Relaxed structures from a DFT study of these cases, among others:
- the reaction Hf(acac)3* + F* + Hacac(g) → Hf(acac)4* + HF(g) at the added Hf atom (originally bonded to 6 F) on HfF4(100) with one added HfF4 unit
- the reaction Hf(acac)4* → Hf(acac)4(g) at the added Hf atom (originally bonded to 6 F) on HfF4(100) with one added HfF4 unit
- the reaction Hf* + 4 F* → HfF4(g) at the added Hf atom (originally bonded to 6 F) on HfF4(100) with one added HfF4 unit
- the reaction Hf* + 4 F* + 4 Hacac(g) → Hf(acac)4(g) + 4 HF(g) at the added Hf atom (originally bonded to 6 F) on HfF4(100) with one added HfF4 unit
- the etch reaction HfF4(s) + 4 Hacac(g) → Hf(acac)4(g) + 4 HF(g) of bulk HfF4 (C2/c)
- the reaction Hf(acac)3* + F* + Sn(acac)2(g) → Hf(acac)4* + SnF(acac)(g) at the added Hf atom (originally bonded to 6 F) on HfF4(100) with one added HfF4 unit
- the reaction Hf* + 4 F* + 4 Sn(acac)2(g) → Hf(acac)4(g) + 4 SnF(acac)(g) at the added Hf atom (originally bonded to 6 F) on HfF4(100) with one added HfF4 unit
- the added Hf atom (originally bonded to 6 F) carrying 3 acac (the surface has 3 F fewer) on HfF4(100) with one added HfF4 unit

They can include metastable forms and reference structures, such as a clean host or a free molecule. Learned potentials proposed many of the starting structures, and made any amorphous part.

A slab (C20F128H28Hf33O8), relaxed in r2SCAN+rVV10 with the first 54 atoms held:
217
Lattice="12.5099 0 0 -3.1301 12.1119 0 0 0 35" pbc="T T F"
F 6.862 3.337 6
F -0.847 4.198 6.009
F -0.958 9.393 6
F 3.844 10.254 6.009
F 12.185 1.041 6.611
F 3.534 3.062 6.595
F 4.365 7.097 6.611
F 8.224 9.118 6.595
F 9.27 5.714 6.898
F 1.45 11.769 6.898
F 7.005 0.626 7.086
F -0.815 6.682 7.086
F 9.272 3.13 7.294
F 1.452 9.186 7.294
Hf 7.364 2.529 7.61
Hf 10.753 4.718 7.566
Hf -0.456 8.585 7.61
Hf 2.933 10.774 7.566
F 1.586 2.205 8.095
F 6.276 8.261 8.095
F 4.196 5.037 8.199
F 8.885 11.093 8.199
F 5.468 2.561 8.308
F 10.158 8.617 8.308
F 11.482 2.902 8.389
F 3.661 8.958 8.389
Hf -0.117 1.059 8.47
Hf 3.429 3.119 8.461
Hf 4.573 7.115 8.47
Hf 8.118 9.175 8.461
F 7.421 4.031 8.985
F -0.319 5.206 9.028
F -0.399 10.087 8.985
F 4.371 11.262 9.028
F 1.973 4.347 9.243
F 6.662 10.404 9.243
F 10.512 0.708 9.254
F 3.602 1.217 9.28
F 8.157 1.512 9.276
F 6.129 6.044 9.302
F 2.691 6.764 9.254
F 8.292 7.274 9.28
F 0.337 7.568 9.277
F -1.691 12.1 9.302
F 9.638 5.04 9.384
F 1.818 11.096 9.384
F 0.243 1.979 10.409
F 4.248 3.604 10.396
Hf 7.881 5.522 10.368
Hf 1.084 5.927 10.354
F 4.932 8.034 10.409
F 8.938 9.661 10.396
Hf 0.06 11.578 10.368
Hf 5.774 11.983 10.354
F 7.162 0.295 11.421
F 6.287 4.591 11.407
F 2.779 5.401 11.415
F -0.667 6.37 11.406
F 5.297 10.256 11.446
F -1.533 10.66 11.423
F 7.464 11.456 11.418
F 4.662 0.386 11.507
F 2.29 0.925 11.521
F 9.448 1.522 11.501
F 8.667 3.924 11.468
F 0.612 4.204 11.458
F 9.361 6.452 11.493
F 6.977 6.971 11.523
F 1.61 7.565 11.527
F 0.835 9.961 11.457
F -0.003 0.39 12.342
Hf 0.916 2.264 12.336
Hf 4.388 4.426 12.304
F 4.697 6.443 12.344
Hf 5.602 8.339 12.338
F 7.475 9.133 12.348
Hf 9.073 10.482 12.315
F 2.782 3.085 12.372
F 5.163 2.568 12.732
F 11.427 2.579 12.713
F 3.602 8.618 12.719
F 9.859 8.629 12.747
F 2.535 10.799 13.041
Hf 5.962 0.706 13.12
F 7.554 2.063 13.061
Hf 9.43 2.858 13.119
F 10.325 4.754 13.095
Hf 10.65 6.764 13.101
F -0.27 8.124 13.119
Hf 1.605 8.938 13.123
F 0.906 3.598 13.944
F 5.703 4.758 13.912
F -0.197 5.765 13.897
F 5.594 9.698 13.931
F -2.143 10.828 13.949
F 4.058 0.503 14.024
F 9.726 0.972 13.995
F 1.591 1.197 14.045
F 8.078 4.159 14.028
F 3.18 4.919 13.973
F 8.69 6.574 13.953
F 1.924 7.057 14.038
F 6.299 7.29 14.025
F 0.277 10.258 14.021
F 7.867 10.937 13.967
F 4.447 11.854 14.012
F 6.118 1.52 15.029
Hf 1.428 5.27 15.049
F -1.756 7.435 15.042
F 2.394 9.284 15.042
F 10.173 3.176 15.05
Hf 7.158 5.692 15.06
Hf 6.166 11.343 15.12
Hf -0.699 11.742 15.139
F 2.328 3.706 16.058
F 5.358 6.065 16.094
F 0.489 6.815 16.118
F 6.956 9.698 16.092
F -1.049 9.889 16.133
F 8.36 0.797 16.203
F 6.737 3.974 16.213
F -0.158 4.395 16.162
F 8.939 5.223 16.154
F 4.537 10.505 16.198
F 1.057 11.242 16.249
F 10.738 0.012 16.334
F 2.907 1.211 16.318
F 7.53 7.216 16.389
F -2.35 11.978 16.385
F 2.746 6.071 16.469
Hf 6.883 2.039 16.945
Hf 2.648 10.172 16.949
F 4.882 2.447 17.029
Hf 10.459 4.094 16.963
Hf -0.923 8.037 16.964
F 9.594 8.431 17.114
F 11.362 2.259 17.223
F 3.715 8.344 17.154
F 6.185 0.095 17.315
F 8.751 2.949 17.285
F 10.921 6.107 17.345
F 1.02 8.914 17.251
Hf 2.942 2.73 17.822
Hf 4.223 6.493 17.807
Hf 7.607 8.687 17.866
F 1.212 1.68 18.006
Hf 11.988 0.453 18.08
F 4.26 4.519 18.123
F 8.569 10.478 18.066
F 6.022 7.117 18.372
F 6.101 9.622 18.61
F 1.87 4.073 18.703
O 10.08 0.235 18.839
F 6.8 2.243 18.826
F -0.876 8.209 18.842
F 2.751 10.113 18.839
F 10.452 4.152 18.86
H 4.515 11.743 19.167
F 3.653 1.812 19.327
F 8.336 7.867 19.418
F 3.391 6.791 19.479
F -2.323 11.654 19.454
C 9.389 0.664 19.838
O 11.988 1.689 19.775
C 4.963 12.091 20.092
H 7.398 0.619 20.628
C 11.123 2.183 20.577
C 9.826 1.686 20.669
H 6.098 9.216 20.744
H 5.16 11.197 20.69
H -0.4 4.026 20.827
H 10.228 6.82 20.79
H -0.533 6.923 20.86
H 2.396 10.292 20.928
O 8.306 10.629 21.123
H 2.589 3.531 21.174
O -0.153 10.94 21.291
H 9.15 2.085 21.411
O -2.101 9.248 21.377
C 11.615 3.282 21.452
C -1.443 6.984 21.464
Hf -2.219 11.359 21.535
O 1.792 1.149 21.636
H 7.246 8.249 21.625
C 6.585 9.115 21.715
C 0.883 11.512 21.78
C 2.956 1.586 21.928
C 2.096 10.65 21.914
C 3.087 3.07 22.029
H 10.803 3.744 22.011
C 7.432 10.31 21.999
H -0.149 2.866 22.133
H 4.126 3.39 22.068
C -1.52 8.352 22.054
C 4.046 0.743 22.151
H -1.396 6.22 22.238
H 2.925 11.176 22.383
H 4.989 1.178 22.451
H 5.844 8.942 22.492
H 1.831 9.768 22.504
O 12.137 0.435 22.765
H 2.569 3.416 22.929
C 7.246 11.043 23.18
C -0.969 8.6 23.329
C 11.111 0.086 23.439
O -1.736 10.824 23.505
H -0.478 7.784 23.841
H 6.431 10.776 23.836
C -1.116 9.805 23.991
H 10.503 2.002 24.102
C 10.714 1.022 24.537
H 9.842 0.674 25.086
H 11.556 1.152 25.219
C -0.573 9.999 25.373
H 0.134 10.831 25.358
H -0.08 9.107 25.754
H -1.386 10.285 26.044

A slab (C20F128H28Hf33O8), relaxed in r2SCAN+rVV10 with the first 54 atoms held:
217
Lattice="12.5099 0 0 -3.1301 12.1119 0 0 0 35" pbc="T T F"
F 6.862 3.337 6
F -0.847 4.198 6.009
F -0.958 9.393 6
F 3.844 10.254 6.009
F 12.185 1.041 6.611
F 3.534 3.062 6.595
F 4.365 7.097 6.611
F 8.224 9.118 6.595
F 9.27 5.714 6.898
F 1.45 11.769 6.898
F 7.005 0.626 7.086
F -0.815 6.682 7.086
F 9.272 3.13 7.294
F 1.452 9.186 7.294
Hf 7.364 2.529 7.61
Hf 10.753 4.718 7.566
Hf -0.456 8.585 7.61
Hf 2.933 10.774 7.566
F 1.586 2.205 8.095
F 6.276 8.261 8.095
F 4.196 5.037 8.199
F 8.885 11.093 8.199
F 5.468 2.561 8.308
F 10.158 8.617 8.308
F 11.482 2.902 8.389
F 3.661 8.958 8.389
Hf -0.117 1.059 8.47
Hf 3.429 3.119 8.461
Hf 4.573 7.115 8.47
Hf 8.118 9.175 8.461
F 7.421 4.031 8.985
F -0.319 5.206 9.028
F -0.399 10.087 8.985
F 4.371 11.262 9.028
F 1.973 4.347 9.243
F 6.662 10.404 9.243
F 10.512 0.708 9.254
F 3.602 1.217 9.28
F 8.157 1.512 9.276
F 6.129 6.044 9.302
F 2.691 6.764 9.254
F 8.292 7.274 9.28
F 0.337 7.568 9.277
F -1.691 12.1 9.302
F 9.638 5.04 9.384
F 1.818 11.096 9.384
F 0.243 1.979 10.409
F 4.248 3.604 10.396
Hf 7.881 5.522 10.368
Hf 1.084 5.927 10.354
F 4.932 8.034 10.409
F 8.938 9.661 10.396
Hf 0.06 11.578 10.368
Hf 5.774 11.983 10.354
F 7.157 0.312 11.412
F 6.277 4.6 11.406
F 2.777 5.405 11.427
F -0.661 6.364 11.417
F 5.288 10.259 11.442
F -1.532 10.656 11.409
F 7.459 11.455 11.425
F 4.668 0.387 11.504
F 2.291 0.927 11.513
F 9.446 1.522 11.503
F 8.653 3.913 11.456
F 0.613 4.207 11.472
F 9.358 6.451 11.498
F 6.973 6.974 11.515
F 1.61 7.57 11.52
F 0.842 9.973 11.478
F -0.002 0.388 12.335
Hf 0.918 2.264 12.335
Hf 4.383 4.428 12.311
Hf 5.602 8.338 12.33
F 7.473 9.138 12.345
Hf 9.079 10.481 12.317
F 2.78 3.088 12.36
F 4.686 6.449 12.366
F 5.161 2.572 12.734
F 11.436 2.579 12.72
F 3.597 8.622 12.723
F 9.862 8.622 12.733
F 10.333 4.751 13.049
Hf 5.959 0.712 13.114
F 7.549 2.074 13.09
Hf 9.432 2.863 13.11
Hf 10.657 6.764 13.109
F -0.267 8.114 13.118
Hf 1.607 8.925 13.14
F 2.525 10.806 13.088
F 5.709 4.763 13.9
F 5.579 9.691 13.916
F -2.113 10.817 13.92
F 4.475 11.871 13.941
F 4.033 0.52 13.991
F 9.749 0.983 13.996
F 1.607 1.204 14.014
F 0.929 3.583 13.983
F 8.083 4.179 14.001
F 3.181 4.857 14.026
F -0.231 5.752 13.964
F 8.726 6.575 13.972
F 1.9 7.011 14.017
F 6.342 7.296 14.001
F 0.276 10.243 14.04
F 7.874 10.933 13.978
F 10.168 3.212 15.025
Hf 7.171 5.692 15.048
F -1.752 7.502 15.049
F 6.064 1.479 15.054
Hf 1.423 5.245 15.093
F 2.346 9.248 15.067
Hf 6.138 11.341 15.083
Hf -0.666 11.764 15.118
F 5.369 6.112 16.024
F 6.894 9.681 16.071
F 4.477 10.57 16.122
F 8.32 0.821 16.156
F 6.675 3.954 16.182
F -0.168 4.403 16.187
F 8.897 5.201 16.166
F 0.48 6.832 16.158
F -1.044 9.955 16.203
F 1.103 11.297 16.22
F -2.43 12.028 16.175
F 2.292 3.748 16.302
F 2.826 1.216 16.353
F 2.76 6.167 16.38
F 7.544 7.218 16.386
F 7.502 12.096 16.375
Hf 6.864 2.041 16.96
Hf 10.444 4.076 16.963
Hf -0.947 8.057 16.971
F 3.784 8.406 17.019
Hf 2.649 10.202 16.975
F 11.321 2.255 17.139
F 4.829 2.389 17.166
F 9.58 8.461 17.182
F 8.729 2.948 17.254
F 10.877 6.103 17.316
F 1.01 8.961 17.32
F 6.209 0.115 17.415
Hf 4.245 6.575 17.701
Hf 12.089 0.403 17.9
Hf 7.535 8.692 17.874
F 1.044 1.896 17.991
Hf 2.955 2.66 18.017
F 4.152 4.621 17.989
F 8.413 10.499 18.053
F 6.054 7.065 18.373
F 5.99 9.606 18.551
F 6.806 2.398 18.818
F 2.918 10.075 18.835
F 3.24 0.833 18.942
O 1.718 4.111 18.914
F 10.477 4.074 18.865
F -0.863 8.059 18.862
F -2.243 11.734 19.066
F 10.742 0.705 19.218
F 3.297 6.977 19.293
F 8.257 8.075 19.521
H 4.437 11.894 19.722
H 0.386 6.333 19.811
O 3.909 2.927 19.852
H 1.469 8.277 19.853
C 1.722 4.701 20.048
H -0.389 4.807 20.129
H 11.668 2.715 20.407
C 0.47 5.418 20.402
O 0.462 10.712 20.373
H 7.85 1.298 20.553
C 7.629 0.243 20.71
C 3.94 3.915 20.693
H 5.983 4.391 20.685
O 1.516 1.809 20.838
O 5.306 0.685 20.882
C 2.84 4.723 20.896
C 1.343 8.599 20.884
C 0.254 9.601 20.979
Hf 3.219 0.513 21.075
H 2.282 9.086 21.154
H 5.306 11.876 21.261
C 6.313 0.08 21.392
C 11.81 2.376 21.43
C 5.224 4.097 21.418
H 11.36 1.379 21.479
H 0.433 5.677 21.458
H 1.164 7.742 21.525
H 8.592 10.238 21.621
H 2.845 5.427 21.715
C -0.917 9.349 21.692
C 0.743 2.228 21.765
H 5.551 3.146 21.839
O -1.6 11.594 21.811
H -1.141 8.33 21.974
C -1.848 10.349 21.959
H 11.288 3.034 22.123
H 5.155 4.861 22.19
C 9.287 10.017 22.438
C 3.099 11.409 22.546
O 3.429 1.961 22.651
H 9.181 8.967 22.698
H 4.008 10.967 22.928
O 0.772 11.615 22.875
C 1.19 2.541 23.056
C 1.91 11.192 23.244
H 9.018 10.654 23.282
C 2.535 2.478 23.402
H 0.482 2.948 23.763
H 1.294 9.499 24.358
H 3.763 3.839 24.466
C 1.914 10.386 24.51
C 3.03 3.059 24.69
H 2.914 10.086 24.812
H 3.555 2.286 25.254
H 2.229 3.479 25.294
H 1.445 10.965 25.308

A slab (C20F128H28Hf33O8), relaxed in r2SCAN+rVV10 with the first 54 atoms held:
217
Lattice="12.5099 0 0 -3.1301 12.1119 0 0 0 35" pbc="T T F"
F 6.862 3.337 6
F -0.847 4.198 6.009
F -0.958 9.393 6
F 3.844 10.254 6.009
F 12.185 1.041 6.611
F 3.534 3.062 6.595
F 4.365 7.097 6.611
F 8.224 9.118 6.595
F 9.27 5.714 6.898
F 1.45 11.769 6.898
F 7.005 0.626 7.086
F -0.815 6.682 7.086
F 9.272 3.13 7.294
F 1.452 9.186 7.294
Hf 7.364 2.529 7.61
Hf 10.753 4.718 7.566
Hf -0.456 8.585 7.61
Hf 2.933 10.774 7.566
F 1.586 2.205 8.095
F 6.276 8.261 8.095
F 4.196 5.037 8.199
F 8.885 11.093 8.199
F 5.468 2.561 8.308
F 10.158 8.617 8.308
F 11.482 2.902 8.389
F 3.661 8.958 8.389
Hf -0.117 1.059 8.47
Hf 3.429 3.119 8.461
Hf 4.573 7.115 8.47
Hf 8.118 9.175 8.461
F 7.421 4.031 8.985
F -0.319 5.206 9.028
F -0.399 10.087 8.985
F 4.371 11.262 9.028
F 1.973 4.347 9.243
F 6.662 10.404 9.243
F 10.512 0.708 9.254
F 3.602 1.217 9.28
F 8.157 1.512 9.276
F 6.129 6.044 9.302
F 2.691 6.764 9.254
F 8.292 7.274 9.28
F 0.337 7.568 9.277
F -1.691 12.1 9.302
F 9.638 5.04 9.384
F 1.818 11.096 9.384
F 0.243 1.979 10.409
F 4.248 3.604 10.396
Hf 7.881 5.522 10.368
Hf 1.084 5.927 10.354
F 4.932 8.034 10.409
F 8.938 9.661 10.396
Hf 0.06 11.578 10.368
Hf 5.774 11.983 10.354
F 7.161 0.313 11.419
F 6.278 4.608 11.417
F 2.781 5.406 11.42
F -0.664 6.345 11.416
F 5.289 10.262 11.445
F -1.535 10.656 11.404
F 7.461 11.459 11.427
F 4.676 0.396 11.49
F 2.293 0.924 11.517
F 9.437 1.52 11.51
F 8.646 3.906 11.455
F 0.617 4.203 11.464
F 9.353 6.446 11.504
F 6.977 6.985 11.506
F 1.616 7.571 11.513
F 0.834 9.98 11.486
F 0 0.389 12.338
Hf 0.915 2.266 12.336
Hf 4.379 4.43 12.317
Hf 5.605 8.339 12.327
F 7.473 9.15 12.349
Hf 9.084 10.483 12.316
F 2.781 3.086 12.369
F 4.692 6.452 12.367
F 5.167 2.573 12.741
F 11.427 2.573 12.724
F 3.602 8.624 12.71
F 9.853 8.622 12.725
F 10.324 4.745 13.048
Hf 5.956 0.704 13.109
F 7.551 2.059 13.119
Hf 9.424 2.867 13.115
Hf 10.656 6.765 13.107
F -0.272 8.113 13.068
Hf 1.608 8.915 13.138
F 2.515 10.804 13.076
F 5.685 4.771 13.924
F 5.598 9.687 13.927
F -2.093 10.823 13.915
F 4.012 0.498 13.954
F 9.757 0.974 14.001
F 1.599 1.219 14.024
F 0.9 3.598 13.961
F 8.06 4.191 13.995
F 3.161 4.891 14
F -0.268 5.755 13.998
F 8.746 6.567 14.006
F 1.865 7.02 14.027
F 6.364 7.298 13.99
F 7.893 10.943 13.993
F 4.465 11.848 13.962
F 0.289 10.188 14.101
F 10.128 3.211 15.044
F -1.749 7.592 15.019
F 2.447 9.242 15.035
F 6.041 1.449 15.056
Hf 1.417 5.225 15.114
Hf 7.154 5.702 15.065
Hf 6.151 11.339 15.083
Hf -0.658 11.778 15.125
F 5.385 6.183 16.039
F 8.333 0.837 16.127
F 6.968 9.703 16.079
F 2.322 3.709 16.193
F 6.644 3.936 16.198
F -0.18 4.358 16.212
F 8.838 5.172 16.193
F 0.452 6.788 16.159
F 4.551 10.517 16.158
F 1.138 11.302 16.176
F -2.462 12.067 16.169
F -1.073 10.027 16.257
F 2.849 1.19 16.369
F 2.741 6.187 16.392
F 7.584 7.24 16.4
F 7.482 12.103 16.449
Hf 6.859 2.007 16.947
Hf -0.936 8.077 16.931
Hf 2.658 10.186 16.932
Hf 10.419 4.106 16.971
F 11.225 2.238 17.181
F 4.857 2.293 17.224
F 10.812 6.131 17.223
F 3.74 8.39 17.154
F 9.596 8.531 17.233
F 0.991 8.956 17.165
F 8.689 2.96 17.324
F 6.256 0.051 17.356
F 4.25 4.568 17.718
Hf 4.219 6.528 17.741
F 1.02 1.946 17.847
Hf 12.11 0.465 17.881
Hf 7.555 8.731 17.886
Hf 2.967 2.736 18.051
F 8.44 10.578 18.163
F 6.021 7.182 18.334
F 6.057 9.712 18.592
F 1.88 4.193 18.703
F -0.752 7.971 18.799
F 2.682 10.063 18.815
F 6.845 2.086 18.85
F 10.455 4.146 18.866
F 3.088 0.952 19.047
F -2.073 11.739 18.99
H 6.185 4.461 19.146
O 11.039 0.916 19.483
F 3.455 6.671 19.467
F 8.249 8.066 19.531
O 4.042 3.141 19.797
H 8.613 2.182 20.046
C 5.955 4.521 20.206
O 0.976 1.869 20.438
H 5.523 5.504 20.422
H 8.772 0.488 20.46
C 10.587 1.593 20.492
C 4.957 3.471 20.605
C 9.122 1.488 20.718
O -1.06 10.073 20.71
H 6.879 4.434 20.774
H 3.561 11.376 20.81
Hf 2.171 0.063 20.863
H 1.23 4.488 20.878
O 1.078 11.601 20.908
H -1.955 7.782 20.991
C 0.237 2.654 21.1
H 7.455 10.332 21.073
H -0.364 7.001 21.179
C -0.327 9.147 21.201
C 11.363 2.435 21.259
C 1.676 10.539 21.289
C -0.991 7.836 21.491
C 1.022 9.328 21.509
H 3.663 9.719 21.46
C 3.147 10.675 21.532
O -2.945 11.75 21.516
H 8.847 1.737 21.743
C 0.863 3.869 21.703
H 1.6 8.473 21.834
O 3.101 1.661 21.851
C 5.051 2.944 21.903
H 10.833 3.066 21.961
C 7.619 10.58 22.123
H 1.739 3.579 22.285
H 0.163 4.44 22.31
C 9.062 10.914 22.332
H 7.013 11.463 22.345
C 4.146 2.046 22.464
H 5.883 3.272 22.511
H 3.302 11.09 22.534
H -1.143 7.762 22.573
H 7.29 9.756 22.753
O -0.74 11.533 22.929
C 9.78 10.36 23.394
C -1.417 10.748 23.666
H 4.518 0.451 23.8
C 4.373 1.532 23.854
H 9.283 9.675 24.065
H 5.229 2.003 24.333
H 3.474 1.689 24.453
H 0.17 9.683 24.578
C -0.714 10.245 24.892
H -1.349 9.613 25.509
H -0.361 11.094 25.481

A slab (C20F128H28Hf33O8), relaxed in r2SCAN+rVV10 with the first 54 atoms held:
217
Lattice="12.5099 0 0 -3.1301 12.1119 0 0 0 35" pbc="T T F"
F 6.862 3.337 6
F -0.847 4.198 6.009
F -0.958 9.393 6
F 3.844 10.254 6.009
F 12.185 1.041 6.611
F 3.534 3.062 6.595
F 4.365 7.097 6.611
F 8.224 9.118 6.595
F 9.27 5.714 6.898
F 1.45 11.769 6.898
F 7.005 0.626 7.086
F -0.815 6.682 7.086
F 9.272 3.13 7.294
F 1.452 9.186 7.294
Hf 7.364 2.529 7.61
Hf 10.753 4.718 7.566
Hf -0.456 8.585 7.61
Hf 2.933 10.774 7.566
F 1.586 2.205 8.095
F 6.276 8.261 8.095
F 4.196 5.037 8.199
F 8.885 11.093 8.199
F 5.468 2.561 8.308
F 10.158 8.617 8.308
F 11.482 2.902 8.389
F 3.661 8.958 8.389
Hf -0.117 1.059 8.47
Hf 3.429 3.119 8.461
Hf 4.573 7.115 8.47
Hf 8.118 9.175 8.461
F 7.421 4.031 8.985
F -0.319 5.206 9.028
F -0.399 10.087 8.985
F 4.371 11.262 9.028
F 1.973 4.347 9.243
F 6.662 10.404 9.243
F 10.512 0.708 9.254
F 3.602 1.217 9.28
F 8.157 1.512 9.276
F 6.129 6.044 9.302
F 2.691 6.764 9.254
F 8.292 7.274 9.28
F 0.337 7.568 9.277
F -1.691 12.1 9.302
F 9.638 5.04 9.384
F 1.818 11.096 9.384
F 0.243 1.979 10.409
F 4.248 3.604 10.396
Hf 7.881 5.522 10.368
Hf 1.084 5.927 10.354
F 4.932 8.034 10.409
F 8.938 9.661 10.396
Hf 0.06 11.578 10.368
Hf 5.774 11.983 10.354
F 7.162 0.303 11.423
F 6.278 4.6 11.409
F 2.778 5.405 11.417
F -0.661 6.349 11.417
F 5.288 10.259 11.444
F -1.534 10.657 11.407
F 7.46 11.459 11.425
F 4.676 0.39 11.497
F 2.293 0.926 11.517
F 9.441 1.527 11.504
F 8.649 3.917 11.47
F 0.615 4.203 11.466
F 9.359 6.448 11.497
F 6.976 6.977 11.511
F 1.616 7.572 11.519
F 0.84 9.981 11.488
F -0.002 0.39 12.338
Hf 0.915 2.265 12.336
Hf 4.379 4.429 12.308
Hf 5.603 8.341 12.328
F 7.471 9.142 12.34
Hf 9.08 10.482 12.316
F 2.779 3.087 12.365
F 4.691 6.448 12.356
F 5.159 2.571 12.741
F 11.43 2.577 12.723
F 3.603 8.619 12.732
F 9.854 8.621 12.727
Hf 5.957 0.707 13.115
F 7.546 2.066 13.092
Hf 9.429 2.863 13.12
F 10.323 4.747 13.066
Hf 10.655 6.764 13.104
F -0.267 8.113 13.082
Hf 1.61 8.921 13.148
F 2.526 10.8 13.089
F 5.7 4.762 13.905
F 5.592 9.696 13.927
F -2.108 10.821 13.918
F 4.032 0.5 13.975
F 9.735 0.981 13.991
F 1.604 1.212 14.022
F 0.911 3.594 13.967
F 8.076 4.157 14.041
F 3.17 4.895 13.995
F -0.252 5.75 13.985
F 8.724 6.559 13.979
F 1.882 7.018 14.023
F 6.343 7.296 13.99
F 7.873 10.93 13.976
F 4.459 11.864 13.981
F 0.282 10.211 14.078
F -1.742 7.553 15.014
F 6.066 1.481 15.06
F 10.179 3.198 15.056
Hf 1.423 5.237 15.101
Hf 7.147 5.695 15.053
F 2.395 9.236 15.079
Hf 6.146 11.348 15.093
Hf -0.669 11.771 15.125
F 5.357 6.161 16.023
F 0.477 6.814 16.146
F 6.91 9.724 16.11
F 8.345 0.813 16.179
F 2.364 3.726 16.17
F 6.637 3.96 16.208
F -0.158 4.352 16.224
F 8.862 5.216 16.183
F -1.057 9.99 16.223
F 4.508 10.523 16.167
F 1.124 11.279 16.208
F -2.435 12.041 16.193
F 10.709 0.047 16.305
F 2.91 1.195 16.333
F 2.748 6.181 16.402
F 7.536 7.247 16.354
Hf -0.931 8.074 16.936
Hf 6.869 2.03 16.956
Hf 10.42 4.128 16.972
Hf 2.643 10.195 16.987
F 9.582 8.446 17.114
F 4.866 2.299 17.238
F 10.874 6.134 17.232
F 3.726 8.405 17.223
F 8.699 2.98 17.253
F 0.993 8.949 17.275
F 6.246 0.082 17.393
F 11.181 2.274 17.386
F 1.048 1.933 17.671
Hf 4.232 6.524 17.745
F 4.247 4.563 17.804
Hf 12.077 0.455 17.908
Hf 7.591 8.694 17.853
Hf 2.942 2.726 17.983
F 8.549 10.483 18.019
F 6.047 7.104 18.336
F 1.83 4.129 18.709
F 6.113 9.617 18.671
F -0.925 8.089 18.823
F -2.009 11.623 18.827
O 10.253 0.208 18.889
F 6.888 2.23 18.851
F 10.333 4.282 18.863
F 2.693 10.147 18.885
F 2.949 0.972 19.075
H 4.762 11.743 19.449
F 3.454 6.663 19.469
F 8.318 7.961 19.453
O -0.098 1.478 19.808
O 3.963 3.059 19.792
H 6.153 4.282 19.787
C 9.663 0.749 19.876
C 8.35 0.179 20.269
C 11.545 2.185 20.483
H 7.682 0.958 20.624
C 10.217 1.821 20.582
H 0.326 3.869 20.611
Hf 1.848 0.15 20.749
C 5.617 4.502 20.707
H 5.323 5.556 20.725
C 4.381 3.656 20.813
H 0.652 8.185 20.835
O -0.679 10.267 20.752
H 7.08 9.967 20.901
O 9.363 11.3 21.109
H 5.392 11.582 21.084
H 9.573 2.401 21.229
C -0.49 3.42 21.174
H 2.964 10.955 21.226
H 11.19 4.119 21.258
H -0.7 7.119 21.292
C -1.154 9.215 21.3
O 3.872 0.134 21.409
O 2.008 2.079 21.48
C -0.21 8.071 21.488
C 9.09 10.128 21.546
H 6.277 4.34 21.56
C 10.033 9.12 21.738
C 7.645 9.875 21.833
C 3.739 3.564 22.066
H 9.688 8.164 22.103
H 6.395 0.247 22.24
H -0.127 3.183 22.175
H 7.473 8.884 22.245
C 2.769 11.387 22.21
C 2.632 2.783 22.351
C 1.301 11.597 22.35
H 0.131 8.075 22.529
H 7.276 10.642 22.519
H 4.17 4.129 22.883
O -1.48 11.942 22.876
H 3.177 10.75 22.992
C 0.633 11.117 23.484
C -0.717 11.376 23.72
H 1.108 2.369 23.808
C 2.132 2.732 23.77
H 1.207 10.605 24.242
H 2.752 2.03 24.336
H 2.212 3.707 24.251
H -2.166 10.312 24.839
C -1.351 11.014 25.029
H -1.796 11.908 25.471
H -0.644 10.573 25.728
